Relaxed point defects in NaZr2Cu3O6 (P63/mcm)

Each is one defect in a periodic cell, named by the atoms that it adds and removes. Nearby atoms may have rearranged, and its site needn't be the most stable one. Unless it was free, the lattice is the bulk crystal's, which may come from another functional.

Cu in place of one O atom (Cu19Na6O35Zr12, charge -1), loosely relaxed in r2SCAN:
72
Lattice="8.6196 4.9765 0 0 9.953 0 0 0 11.5745" pbc="T T T"
Zr 2.985 1.749 0.012
Zr 0.07 6.626 0.002
Na 2.969 4.969 0.134
Na 5.807 9.947 0.085
Na 0.085 9.949 0.213
O 5.161 4.962 1.021
O 1.886 6.843 1.044
O 7.594 6.926 1.031
O 4.797 8.008 1.022
O 4.819 11.895 1.049
O 7.578 12.981 1.031
O 1.862 3.126 1.068
O 7.972 9.938 1.059
Cu 3.074 9.874 2.101
Cu 5.269 4.977 2.848
Cu 1.809 7.441 2.826
Cu 4.65 8.106 2.85
Cu 1.792 2.687 2.872
Cu 7.716 6.256 2.872
Cu 7.866 9.936 2.871
Cu 4.611 11.749 2.868
Cu 7.765 13.718 2.865
Cu 1.098 10.018 3.165
O 1.745 6.947 4.648
O 1.745 3.027 4.7
O 4.992 4.974 4.657
O 7.467 6.917 4.694
O 4.607 8.111 4.678
O 7.854 9.947 4.684
O 4.594 11.786 4.7
O 7.456 12.991 4.674
O 2.112 9.971 4.845
Na 2.832 4.981 5.633
Zr 5.72 6.644 5.729
Na 5.708 9.951 5.738
Zr 8.583 11.625 5.727
Zr 5.718 13.252 5.735
Na 8.563 4.978 5.831
Zr 2.824 8.311 5.827
Zr 8.571 8.288 5.772
Zr 2.833 1.648 5.873
O 3.904 3.183 6.848
O 0.74 4.987 6.813
O 6.46 4.974 6.811
O 3.903 6.791 6.827
O 6.745 8.138 6.837
O 6.762 11.769 6.827
O 1.001 1.856 6.915
O 1.007 8.095 6.888
O 3.647 9.947 6.925
Cu 0.792 4.968 8.642
Cu 6.567 4.951 8.628
Cu 3.928 6.78 8.642
Cu 6.809 8.196 8.643
Cu 6.81 11.722 8.637
Cu 1.069 1.773 8.733
Cu 3.955 3.178 8.663
Cu 1.079 8.174 8.709
Cu 3.601 9.927 8.744
O 6.67 4.974 10.448
O 6.89 11.721 10.449
O 3.996 3.157 10.485
O 0.857 4.978 10.472
O 4.013 6.734 10.463
O 1.108 8.191 10.538
O 6.87 8.168 10.451
O 1.141 1.75 10.561
O 3.6 9.962 10.58
Zr 0.064 3.318 11.513
Zr 5.9 6.616 11.531
Zr 2.98 8.182 11.46
Zr 5.897 13.268 11.481

Cu in place of one O atom (Cu19Na6O35Zr12, charge -3), loosely relaxed in r2SCAN:
72
Lattice="8.6196 4.9765 0 0 9.953 0 0 0 11.5745" pbc="T T T"
Zr 5.813 6.661 0.026
Zr 0.053 3.317 0.056
Zr 0.079 6.626 0.065
Zr 2.948 8.231 0.272
Zr 2.889 1.688 0.364
O 1.822 3.325 1.086
O 5.075 4.964 1.063
O 1.856 6.639 1.081
O 7.601 6.841 1.069
O 4.886 8.106 1.072
O 7.846 9.964 1.077
O 4.871 11.803 1.058
O 7.582 13.125 1.094
Cu 0.462 9.492 1.54
Cu 1.928 7.659 2.829
Cu 2.292 10.087 2.767
Cu 2.015 2.503 2.891
Cu 5.079 4.909 2.882
Cu 8.053 6.449 2.876
Cu 4.159 8.641 2.862
Cu 7.789 10.012 2.895
Cu 4.235 11.406 2.913
Cu 7.562 13.147 2.952
O 1.79 6.795 4.634
O 1.827 3.253 4.7
O 5.014 4.944 4.698
O 7.646 6.758 4.7
O 4.825 8.162 4.675
O 7.849 9.956 4.709
O 4.831 11.763 4.765
O 7.572 13.127 4.77
O 1.883 9.967 4.895
Zr 2.902 8.337 5.556
Zr 2.878 11.6 5.563
Zr 0.056 3.305 5.722
Zr 0.059 6.65 5.724
Zr 5.767 6.665 5.681
Na 2.889 4.999 5.831
Zr 5.74 13.243 5.841
Na 5.765 9.952 5.95
Na 0.017 9.957 6.084
O 0.734 4.988 6.846
O 6.469 5.01 6.847
O 3.984 6.87 6.813
O 6.857 8.072 6.829
O 1.144 1.952 6.881
O 3.935 3.108 6.875
O 1.16 8.013 6.863
O 3.574 9.959 6.885
O 6.871 11.815 6.885
Cu 6.352 4.998 8.639
Cu 6.873 8.069 8.644
Cu 1.299 2.029 8.697
Cu 3.877 3.058 8.714
Cu 0.717 4.985 8.668
Cu 3.944 6.902 8.662
Cu 1.303 7.926 8.674
Cu 6.899 11.829 8.69
Cu 3.4 9.958 8.768
O 6.475 4.979 10.438
Na 0.11 9.962 10.413
O 1.199 1.947 10.532
O 0.712 4.995 10.491
O 3.98 6.865 10.517
O 1.195 7.987 10.503
O 6.884 8.089 10.458
O 6.894 11.829 10.5
O 3.926 3.09 10.558
O 3.383 9.963 10.71
Na 2.909 4.975 11.456
Na 5.768 9.958 11.496
Zr 5.754 13.25 11.534

Cu in place of one O atom (Cu19Na6O35Zr12, charge +2, atomic moments summing to 0.7 μB), loosely relaxed in r2SCAN:
72
Lattice="8.6196 4.9765 0 0 9.953 0 0 0 11.5745" pbc="T T T"
Zr 2.936 1.794 0.043
Na 5.749 9.944 0.02
Na 2.918 4.969 0.13
Zr 0.033 6.621 0.076
Zr 5.823 6.607 0.125
O 1.799 3.144 1.092
O 5.079 4.942 1.124
O 7.723 6.685 1.056
O 1.863 6.856 1.087
O 4.694 8.094 1.058
O 7.897 9.925 1.073
O 4.749 11.806 1.074
O 7.683 13.248 1.052
Cu 0.17 9.957 1.578
Cu 2.219 10.092 2.795
Cu 1.844 2.875 2.896
Cu 5.075 4.981 2.935
Cu 7.68 6.788 2.904
Cu 1.828 7.048 2.897
Cu 4.625 8.17 2.885
Cu 7.885 9.963 2.897
Cu 4.594 11.718 2.897
Cu 7.659 13.121 2.897
O 1.82 3.082 4.706
O 5.024 4.972 4.736
O 7.571 6.844 4.712
O 1.816 6.874 4.706
O 4.708 8.131 4.706
O 2.233 9.955 4.695
O 7.91 9.95 4.711
O 4.695 11.788 4.721
O 7.564 13.069 4.707
Na 2.894 4.978 5.733
Zr 0.031 3.325 5.804
Zr 0.017 6.638 5.788
Zr 5.761 6.651 5.782
Zr 2.91 8.314 5.798
Na 0.032 9.955 5.77
Zr 2.895 11.596 5.812
Zr 5.773 13.261 5.804
Na 5.775 9.957 5.856
O 6.51 4.985 6.843
O 1.094 8.105 6.847
O 1.083 1.848 6.859
O 3.97 3.127 6.881
O 0.786 4.987 6.863
O 3.967 6.827 6.864
O 6.852 8.092 6.888
O 6.852 11.818 6.897
O 3.588 9.955 6.964
Cu 1.215 2.022 8.649
Cu 6.288 4.97 8.639
Cu 1.23 7.93 8.639
Cu 3.943 3.167 8.702
Cu 0.825 4.98 8.689
Cu 3.968 6.766 8.679
Cu 6.869 8.073 8.712
Cu 6.86 11.834 8.72
Cu 3.463 9.944 8.796
Na 0.025 9.948 10.253
O 1.178 1.924 10.469
O 3.95 3.181 10.546
O 0.814 5.012 10.527
O 6.404 4.999 10.464
O 4.013 6.702 10.51
O 1.126 7.994 10.461
O 6.836 8.057 10.55
O 6.873 11.811 10.557
O 3.431 9.963 10.672
Zr 2.966 8.11 11.436
Zr 0.045 3.352 11.497
Zr 5.805 13.285 11.561

Cu in place of one O atom (Cu19Na6O35Zr12, charge -2, atomic moments summing to 0.7 μB), loosely relaxed in r2SCAN:
72
Lattice="8.6196 4.9765 0 0 9.953 0 0 0 11.5745" pbc="T T T"
Zr 0.066 3.306 0.005
Zr 5.821 6.635 0.042
Zr 0.072 6.604 0.081
Zr 2.918 8.205 0.205
Zr 2.908 1.703 0.346
O 7.632 6.794 1.044
O 4.895 11.788 1.04
O 1.803 3.308 1.084
O 5.072 4.955 1.072
O 1.854 6.652 1.095
O 4.84 8.114 1.064
O 7.837 9.94 1.063
O 7.61 13.158 1.078
Cu 0.508 9.479 1.627
Cu 1.894 7.693 2.829
Cu 2.387 10.104 2.77
Cu 2.061 2.518 2.886
Cu 5.069 4.905 2.889
Cu 7.947 6.514 2.865
Cu 4.314 8.535 2.869
Cu 7.774 9.994 2.882
Cu 4.294 11.503 2.907
Cu 7.519 13.127 2.933
O 1.806 6.879 4.64
O 1.804 3.244 4.695
O 5.003 4.951 4.701
O 7.626 6.778 4.684
O 4.727 8.179 4.708
O 7.841 9.953 4.698
O 2.001 9.922 4.839
O 4.844 11.756 4.773
O 7.556 13.135 4.75
Zr 2.894 11.616 5.545
Zr 0.047 6.647 5.677
Zr 5.762 6.665 5.669
Zr 0.049 3.315 5.757
Na 2.884 5.003 5.796
Zr 2.888 8.332 5.761
Zr 5.734 13.25 5.866
Na 0.02 9.958 5.974
Na 5.764 9.963 5.965
O 0.737 5.003 6.829
O 6.475 5.03 6.83
O 6.838 8.071 6.826
O 1.141 1.919 6.853
O 3.923 3.116 6.873
O 3.998 6.841 6.857
O 1.107 8.018 6.886
O 3.562 9.98 6.936
O 6.888 11.827 6.878
Cu 6.349 5.019 8.625
Cu 6.858 8.046 8.645
Cu 1.3 2 8.674
Cu 3.878 3.06 8.713
Cu 0.721 4.991 8.654
Cu 3.97 6.858 8.696
Cu 1.24 7.916 8.691
Cu 6.918 11.849 8.684
Cu 3.383 9.993 8.804
O 6.457 4.992 10.428
O 1.213 1.932 10.513
O 0.716 4.994 10.48
O 3.976 6.846 10.542
O 1.184 7.988 10.513
O 6.867 8.065 10.464
Na 0.091 9.958 10.463
O 6.911 11.835 10.496
O 3.933 3.094 10.562
O 3.372 9.96 10.724
Na 2.908 4.968 11.479
Na 5.762 9.95 11.461
Zr 5.767 13.257 11.518

Cu in place of one O atom (Cu19Na6O35Zr12, charge -4, atomic moments summing to 0.7 μB), loosely relaxed in r2SCAN:
72
Lattice="8.6196 4.9765 0 0 9.953 0 0 0 11.5745" pbc="T T T"
Zr 0.036 3.301 0.094
Zr 0.075 6.622 0.064
Zr 5.823 6.658 0.07
Zr 2.942 8.236 0.251
Zr 2.859 11.575 0.375
O 1.825 3.309 1.085
O 5.056 4.948 1.065
O 1.856 6.622 1.067
O 7.539 6.927 1.143
O 4.84 8.094 1.099
O 7.832 9.973 1.08
O 4.837 11.801 1.085
O 7.592 13.107 1.068
Cu 0.575 9.434 1.402
Cu 1.885 7.656 2.822
Cu 4.087 8.729 2.846
Cu 2.004 2.539 2.909
Cu 5.085 4.89 2.881
Cu 8.396 6.135 2.908
Cu 7.784 10.028 2.892
Cu 2.156 10.11 2.891
Cu 4.177 11.34 2.924
Cu 7.677 13.393 2.963
O 1.798 6.787 4.637
O 4.81 8.165 4.639
O 1.846 3.286 4.724
O 5.015 4.952 4.694
O 7.628 6.806 4.674
O 7.844 9.971 4.703
O 4.83 11.795 4.752
O 7.581 13.157 4.797
O 1.864 9.976 4.995
Zr 5.779 6.688 5.641
Zr 2.908 8.342 5.553
Zr 2.886 11.612 5.576
Zr 0.048 3.312 5.705
Zr 0.054 6.661 5.713
Zr 5.75 13.255 5.834
Na 2.89 5.015 5.86
Na 5.774 9.965 5.91
Na 8.609 4.992 6.106
O 0.717 5.002 6.846
O 3.99 6.891 6.799
O 6.846 8.092 6.823
O 1.132 1.974 6.891
O 3.941 3.116 6.881
O 6.445 5.038 6.856
O 1.162 8.011 6.854
O 3.632 9.971 6.866
O 6.859 11.808 6.881
Cu 6.835 8.096 8.644
Cu 1.286 2.049 8.71
Cu 3.889 3.028 8.718
Cu 0.679 4.977 8.668
Cu 6.319 5.021 8.653
Cu 3.982 6.926 8.652
Cu 1.324 7.892 8.656
Cu 3.508 9.955 8.746
Cu 6.854 11.78 8.686
Na 0.112 9.932 10.327
O 1.171 1.923 10.544
O 0.687 4.974 10.487
O 6.472 4.975 10.456
O 3.997 6.874 10.502
O 1.197 7.959 10.473
O 6.875 8.075 10.461
O 6.868 11.802 10.494
O 3.923 3.05 10.556
O 3.447 9.954 10.661
Na 2.9 4.956 11.427
Na 5.756 9.946 11.506
Zr 5.746 13.226 11.55

Cu in place of one Zr atom (Cu19Na6O36Zr11, charge -3), loosely relaxed in r2SCAN:
72
Lattice="8.6196 4.9765 0 0 9.953 0 0 0 11.5745" pbc="T T T"
Zr 2.757 1.731 0.002
Na 2.849 4.963 0
Zr 5.858 6.707 0
Cu 8.611 8.286 0.032
Zr 5.746 13.264 0.041
O 1.963 3.161 1.143
O 4.967 4.956 1.057
O 7.492 6.664 1.147
O 1.799 6.848 1.093
O 4.666 8.092 1.099
O 2.155 9.948 1.097
O 7.793 10.059 1.122
O 4.713 11.775 1.064
O 7.559 13.125 1.05
Cu 1.94 3.15 2.924
Cu 4.995 4.989 2.874
Cu 7.505 6.689 2.929
Cu 1.794 6.844 2.904
Cu 4.67 8.078 2.909
Cu 2.161 9.972 2.909
Cu 7.812 10.052 2.905
Cu 4.669 11.792 2.879
Cu 7.566 13.097 2.864
O 1.829 3.156 4.749
O 4.987 4.984 4.714
O 1.819 6.831 4.737
O 4.674 8.111 4.742
O 2.135 9.944 4.744
O 7.847 9.949 4.734
O 4.678 11.779 4.719
O 7.574 13.108 4.701
O 7.566 6.792 4.756
Zr 5.756 13.269 5.737
Na 0 0 5.791
Zr 2.865 1.664 5.804
Zr 0.006 3.321 5.783
Na 2.876 4.978 5.783
Zr 5.745 6.64 5.8
Zr 2.879 8.295 5.835
Na 5.748 9.955 5.784
Zr 8.612 11.611 5.771
O 1.045 1.821 6.835
O 3.956 3.143 6.835
O 0.774 4.987 6.816
O 6.489 4.968 6.838
O 6.802 8.14 6.827
O 6.807 11.805 6.831
O 3.93 6.799 6.868
O 1.05 8.12 6.855
O 3.642 9.962 6.865
Cu 0.835 5.088 8.642
Cu 1.112 1.735 8.662
Cu 3.942 3.107 8.669
Cu 6.46 4.981 8.672
Cu 3.939 6.809 8.705
Cu 1.055 8.115 8.696
Cu 6.694 8.121 8.656
Cu 3.624 9.962 8.704
Cu 6.834 11.82 8.664
O 1.117 1.711 10.444
O 0.856 5.115 10.422
O 6.669 8.129 10.439
O 3.957 3.115 10.479
O 6.462 4.972 10.483
O 3.906 6.8 10.519
O 1.067 8.157 10.513
O 3.65 9.941 10.519
O 6.817 11.82 10.475
Zr 2.878 8.295 11.534
Na 0 0.031 11.572
Zr 0.001 6.504 11.563
Na 5.774 9.937 11.572

Cu in place of one Zr atom (Cu19Na6O36Zr11, charge -2, atomic moments summing to 1 μB), loosely relaxed in r2SCAN:
72
Lattice="8.6196 4.9765 0 0 9.953 0 0 0 11.5745" pbc="T T T"
Na 8.612 4.989 0.016
Zr 5.855 6.681 0.049
Na 5.799 9.925 0.002
Zr 5.742 13.26 0.041
O 7.941 9.887 1.016
O 1.78 3.18 1.052
O 4.95 4.948 1.067
O 1.806 6.857 1.071
O 4.681 8.124 1.096
O 2.153 9.963 1.085
O 4.646 11.798 1.081
O 7.542 13.058 1.063
O 7.442 6.553 1.214
Cu 7.938 9.875 2.828
Cu 1.721 3.157 2.857
Cu 5.004 4.985 2.889
Cu 1.808 6.859 2.882
Cu 4.671 8.104 2.914
Cu 2.134 9.964 2.901
Cu 4.65 11.802 2.894
Cu 7.553 13.117 2.873
Cu 7.538 6.662 2.983
O 1.804 3.107 4.694
O 5.011 5.011 4.728
O 1.809 6.831 4.709
O 4.701 8.097 4.749
O 7.859 9.948 4.673
O 2.111 9.964 4.735
O 4.663 11.784 4.724
O 7.571 13.115 4.702
O 7.546 6.776 4.8
Zr 5.747 3.322 5.729
Na 2.871 4.975 5.732
Zr 8.618 8.298 5.744
Na 0.001 0.004 5.846
Zr 2.853 1.671 5.826
Zr 2.875 8.3 5.77
Na 5.747 9.954 5.788
Zr 8.606 11.61 5.761
Zr 5.745 6.647 5.889
O 3.944 3.16 6.838
O 0.776 4.98 6.775
O 1.065 8.1 6.845
O 6.807 11.803 6.829
O 1.059 1.88 6.878
O 6.482 4.948 6.87
O 3.898 6.812 6.871
O 6.834 8.141 6.895
O 3.624 9.955 6.856
Cu 0.862 5.076 8.592
Cu 1.003 1.908 8.715
Cu 3.936 3.13 8.671
Cu 6.455 4.958 8.696
Cu 3.916 6.813 8.701
Cu 1.063 8.109 8.685
Cu 6.914 8.104 8.741
Cu 3.603 9.974 8.686
Cu 6.81 11.81 8.664
O 0.92 5.206 10.361
O 1.014 1.843 10.519
O 3.944 3.112 10.487
O 6.458 4.962 10.507
O 3.958 6.848 10.51
O 1.067 8.172 10.507
O 3.602 9.985 10.499
O 6.799 11.794 10.483
O 6.905 8.092 10.554
Zr 0.019 6.524 11.522
Zr 2.883 8.3 11.54
Zr 2.771 1.724 11.573
Cu 0.051 3.292 11.571
Na 2.86 4.98 11.558

Zr in place of one O atom (Cu18Na6O35Zr13, charge +2), loosely relaxed in r2SCAN:
72
Lattice="8.6196 4.9765 0 0 9.953 0 0 0 11.5745" pbc="T T T"
Zr 8.484 8.278 0.043
Zr 8.533 11.491 0.038
Zr 5.78 13.205 0.011
Zr 2.734 1.856 0.071
Na 2.86 4.888 0.058
Na 0.015 9.857 0.11
O 1.726 6.624 1.033
O 7.604 9.887 1.032
O 1.689 3.241 1.101
O 5.016 4.893 1.073
O 7.523 6.728 1.076
O 4.761 7.872 1.076
O 7.544 13.005 1.094
O 4.727 11.8 1.193
Zr 4.217 9.799 1.643
Cu 2.152 7.859 2.676
Cu 2.08 10.296 2.83
Cu 1.809 2.911 2.925
Cu 5.09 4.936 2.899
Cu 7.544 6.773 2.9
Cu 7.622 9.922 2.858
Cu 7.483 13.149 2.901
Cu 4.859 7.582 2.958
Cu 4.763 12.096 3.042
O 1.783 7.07 4.507
O 5.048 5.014 4.71
O 7.569 6.851 4.706
O 4.736 8.169 4.696
O 7.853 9.995 4.657
O 7.539 13.192 4.704
O 1.83 3.116 4.757
O 2.174 10.113 4.784
O 4.677 11.844 4.833
Zr 0.067 6.71 5.633
Zr 0.021 3.386 5.744
Na 2.884 5.04 5.672
Zr 2.859 8.379 5.716
Na 0.023 0.062 5.82
Zr 5.763 6.681 5.816
Zr 5.774 3.37 5.86
Na 5.774 10.009 5.882
Zr 2.868 1.712 5.986
O 0.761 5.067 6.786
O 3.918 6.874 6.802
O 1.102 8.1 6.846
O 6.841 8.149 6.833
O 6.906 11.868 6.818
O 3.956 3.249 6.934
O 6.523 5.044 6.887
O 1.029 1.947 6.961
O 3.492 9.969 7.091
Cu 0.694 5 8.623
Cu 3.891 6.751 8.61
Cu 6.93 7.847 8.609
Cu 6.976 11.991 8.618
Cu 3.898 3.165 8.739
Cu 6.594 4.941 8.692
Cu 1.065 8.112 8.678
Cu 1.036 1.785 8.777
Cu 3.181 9.916 8.95
Na 5.723 9.895 10.13
O 3.963 6.59 10.428
O 6.803 7.951 10.423
O 6.81 11.814 10.43
O 6.593 4.842 10.514
O 0.599 4.891 10.462
O 0.973 8.07 10.515
O 0.987 1.723 10.614
O 3.936 3.095 10.559
O 3.519 9.866 11.042
Zr 5.797 6.473 11.492
Zr 2.768 7.883 11.452

Zr in place of one O atom (Cu18Na6O35Zr13, charge +4), loosely relaxed in r2SCAN:
72
Lattice="8.6196 4.9765 0 0 9.953 0 0 0 11.5745" pbc="T T T"
Zr 2.805 8.213 0
Zr 2.809 1.721 0.075
Zr 5.713 6.661 0.087
O 1.735 3.195 1.05
O 7.558 6.773 1.039
O 7.773 9.936 1.033
O 4.889 4.971 1.079
O 1.749 6.77 1.054
O 7.521 13.14 1.053
O 4.603 8.312 1.299
O 4.567 11.495 1.363
Cu 1.701 9.942 2.28
Cu 7.645 6.721 2.848
Cu 1.727 3.072 2.857
Cu 4.919 4.993 2.884
Cu 1.723 6.881 2.859
Cu 5.312 7.462 2.871
Cu 7.756 9.946 2.857
Cu 5.24 12.517 2.859
Cu 7.619 13.185 2.864
Zr 4.198 9.978 3.076
O 2.559 9.953 4.366
O 4.745 8.346 4.507
O 4.738 11.559 4.494
O 1.829 3.076 4.671
O 4.963 4.979 4.686
O 7.596 6.771 4.663
O 1.829 6.871 4.672
O 7.853 9.951 4.678
O 7.59 13.139 4.679
Zr 0.022 3.329 5.735
Zr 0.02 6.625 5.727
Zr 5.791 6.644 5.722
Zr 5.791 13.276 5.745
Zr 2.872 1.661 5.792
Na 2.895 4.976 5.826
Zr 2.869 8.289 5.789
Na 8.571 4.978 6
Na 5.766 9.953 6.214
O 1.097 1.824 6.824
O 4.007 3.024 6.805
O 0.749 4.976 6.805
O 6.417 4.981 6.823
O 4.011 6.925 6.794
O 6.867 8.026 6.839
O 1.096 8.128 6.821
O 6.865 11.874 6.842
O 3.484 9.95 6.903
Cu 0.698 4.979 8.63
Cu 1.119 1.82 8.665
Cu 3.993 2.954 8.677
Cu 6.331 4.99 8.663
Cu 3.993 6.98 8.661
Cu 6.804 7.986 8.667
Cu 1.109 8.124 8.662
Cu 6.803 11.91 8.67
Cu 3.333 9.947 8.758
O 1.068 1.844 10.502
O 0.663 4.993 10.453
O 6.339 5.002 10.507
O 3.946 6.908 10.528
O 6.735 8.048 10.493
O 1.041 8.093 10.501
O 6.754 11.847 10.496
O 3.933 3.019 10.554
O 3.373 9.958 10.628
Na 8.521 4.984 11.23
Na 5.666 9.955 11.331
Na 2.824 4.973 11.458
Zr 8.566 8.313 11.494
Zr 5.734 3.351 11.556
Zr 8.556 11.588 11.572

Zr in place of one O atom (Cu18Na6O35Zr13, charge -2), loosely relaxed in r2SCAN:
72
Lattice="8.6196 4.9765 0 0 9.953 0 0 0 11.5745" pbc="T T T"
Zr 2.819 1.717 0.06
Zr 5.739 6.558 0.205
Zr 2.824 8.194 0.214
Zr 5.725 3.305 0.283
O 4.657 4.938 0.832
O 1.768 3.224 1.027
O 7.688 6.719 0.982
O 7.76 9.948 1.034
O 7.712 13.189 0.98
O 1.728 6.662 1.056
O 4.711 8.55 1.276
O 4.565 11.49 1.272
Cu 1.659 9.95 2.233
Cu 1.856 2.984 2.845
Cu 4.946 7.29 2.849
Cu 2.291 7.536 2.836
Cu 5.248 4.942 2.879
Cu 7.186 6.424 2.852
Cu 7.707 9.943 2.854
Cu 5.066 12.507 2.9
Cu 7.248 13.493 2.859
Zr 4.102 9.807 2.953
O 4.787 8.467 4.544
O 2.447 10.059 4.489
O 1.797 6.773 4.65
O 4.69 11.527 4.594
O 1.843 3.063 4.681
O 7.707 6.719 4.721
O 7.848 9.95 4.669
O 7.742 13.183 4.732
O 4.709 4.955 4.927
Zr 5.776 13.27 5.494
Zr 5.769 6.586 5.556
Zr 2.872 8.271 5.576
Zr 0.004 3.293 5.682
Zr 0.02 6.656 5.726
Zr 2.897 11.603 5.84
Na 8.606 4.974 6.028
Na 2.889 4.989 6.123
Na 5.736 9.938 6.182
O 4.083 2.995 6.848
O 0.722 4.958 6.821
O 6.461 4.982 6.788
O 4.054 7.034 6.793
O 6.853 8.029 6.815
O 1.151 8.094 6.821
O 6.835 11.865 6.824
O 1.087 1.861 6.861
O 3.452 9.907 6.919
Cu 0.64 4.956 8.629
Cu 1.103 1.851 8.677
Cu 4.139 2.915 8.696
Cu 6.384 4.957 8.661
Cu 4.081 7.132 8.681
Cu 6.767 7.976 8.653
Cu 1.187 8.097 8.659
Cu 6.758 11.924 8.669
Cu 3.304 9.882 8.763
O 0.642 4.962 10.435
O 1.064 1.867 10.493
O 4.011 2.958 10.546
O 6.395 4.962 10.545
O 6.748 8.036 10.493
O 1.12 8.068 10.496
O 6.735 11.849 10.514
O 4.015 7.016 10.576
O 3.309 9.922 10.63
Na 8.551 4.957 11.162
Na 5.647 9.944 11.237
Na 2.804 4.976 11.253
Zr 8.536 8.289 11.567
Zr 8.582 11.62 11.564

Zr in place of one O atom (Cu18Na6O35Zr13, charge +3, atomic moments summing to 0.7 μB), loosely relaxed in r2SCAN:
72
Lattice="8.6196 4.9765 0 0 9.953 0 0 0 11.5745" pbc="T T T"
Zr 5.787 6.673 0.014
Zr 8.607 11.547 0.042
Zr 2.855 1.666 0.212
O 5.056 4.964 0.948
O 7.617 13.189 0.943
O 7.605 6.762 0.993
O 1.772 3.16 1.13
O 1.819 6.705 1.061
O 4.67 8.062 1.069
O 7.831 9.906 1.055
O 4.339 11.141 1.631
Cu 1.502 9.532 2.212
Cu 5.203 12.521 2.667
Cu 5.071 4.981 2.792
Cu 7.537 6.789 2.812
Cu 4.98 7.561 2.845
Cu 7.572 13.242 2.784
Cu 1.775 6.971 2.876
Cu 7.806 9.946 2.876
Cu 1.762 3.142 2.952
Zr 3.913 10.064 3.363
O 4.617 8.397 4.529
O 4.886 5.085 4.617
O 7.56 6.875 4.626
O 4.583 11.565 4.599
O 7.634 13.169 4.621
O 1.804 6.954 4.708
O 2.346 10.02 4.668
O 7.815 9.996 4.696
O 1.839 3.104 4.776
Zr 5.733 3.343 5.48
Na 8.614 5.032 5.721
Zr 5.769 6.656 5.682
Zr 8.604 8.356 5.738
Zr 8.583 11.652 5.731
Na 2.866 5.029 5.782
Zr 2.795 8.319 5.944
Zr 2.829 1.731 6.031
Na 5.736 9.996 6.251
O 6.444 4.986 6.653
O 0.717 5.028 6.818
O 3.996 6.905 6.785
O 6.82 8.071 6.819
O 6.791 11.956 6.774
O 0.99 1.865 6.907
O 4.064 3.119 6.858
O 0.995 8.188 6.861
O 3.533 9.972 7.025
Cu 6.438 4.971 8.49
Cu 0.719 4.994 8.644
Cu 3.986 6.871 8.621
Cu 6.845 8.047 8.641
Cu 6.79 11.923 8.619
Cu 1.088 1.837 8.731
Cu 4.102 2.972 8.736
Cu 1.058 8.109 8.68
Cu 3.397 9.944 8.856
O 6.509 5.037 10.323
O 3.956 6.759 10.445
O 0.749 4.973 10.471
O 1.064 8.033 10.496
O 6.815 8.108 10.462
O 6.824 11.754 10.46
O 1.153 1.825 10.559
O 4.017 2.908 10.642
O 3.415 9.927 10.705
Na 0.013 9.95 11.218
Zr 5.904 3.436 11.343
Zr 0.008 3.32 11.493
Na 2.899 4.898 11.55
Zr 2.872 8.103 11.491
Na 5.694 9.937 11.512

Zr in place of one O atom (Cu18Na6O35Zr13, charge +1, atomic moments summing to 0.7 μB), loosely relaxed in r2SCAN:
72
Lattice="8.6196 4.9765 0 0 9.953 0 0 0 11.5745" pbc="T T T"
Zr 8.54 8.302 0.029
Zr 2.765 8.181 0.196
Zr 5.692 13.195 0.253
O 1.751 3.182 1.028
O 7.504 6.766 1.049
O 7.739 9.95 1.033
O 7.626 13.161 1.024
O 4.839 5 1.064
O 1.68 6.664 1.064
O 4.57 11.506 1.242
O 4.723 8.362 1.253
Cu 1.649 9.946 2.202
Cu 1.763 2.968 2.843
Cu 2.226 7.547 2.831
Cu 5.016 4.857 2.889
Cu 7.569 6.703 2.868
Cu 4.95 7.214 2.875
Zr 4.097 9.693 2.92
Cu 7.714 9.967 2.858
Cu 5.139 12.322 2.914
Cu 7.514 13.272 2.861
O 4.806 8.355 4.512
O 2.558 10.085 4.453
O 1.789 6.8 4.646
O 1.872 3.065 4.667
O 4.983 5.058 4.718
O 7.566 6.776 4.691
O 7.861 9.985 4.676
O 4.768 11.632 4.683
O 7.695 13.189 4.697
Zr 0.055 3.333 5.64
Zr 2.872 8.299 5.576
Zr 5.804 13.254 5.578
Na 2.904 4.995 5.799
Zr 0.048 6.661 5.776
Zr 5.794 6.639 5.865
Zr 2.918 11.613 5.889
Na 8.596 4.997 5.988
Na 5.784 9.981 6.115
O 1.077 1.864 6.837
O 4.055 3.109 6.837
O 0.763 4.961 6.798
O 3.982 6.983 6.796
O 6.911 8.1 6.833
O 1.147 8.153 6.801
O 6.863 11.917 6.849
O 6.441 4.984 6.861
O 3.499 9.909 6.914
Cu 0.676 4.95 8.622
Cu 1.068 1.836 8.667
Cu 4.06 3.038 8.7
Cu 6.338 4.917 8.701
Cu 3.947 7.043 8.673
Cu 6.833 8.013 8.653
Cu 1.155 8.133 8.651
Cu 6.778 11.958 8.686
Cu 3.329 9.872 8.757
O 0.627 4.936 10.444
O 1.002 1.84 10.498
O 6.318 4.923 10.545
O 6.763 8.036 10.473
O 1.071 8.081 10.496
O 6.705 11.862 10.523
O 3.967 3.032 10.568
O 3.911 6.925 10.553
O 3.334 9.889 10.623
Na 8.495 4.944 11.204
Na 5.649 9.928 11.258
Na 2.803 4.957 11.447
Zr 8.567 11.595 11.519
Zr 2.782 1.685 11.558
Zr 5.705 6.589 11.552
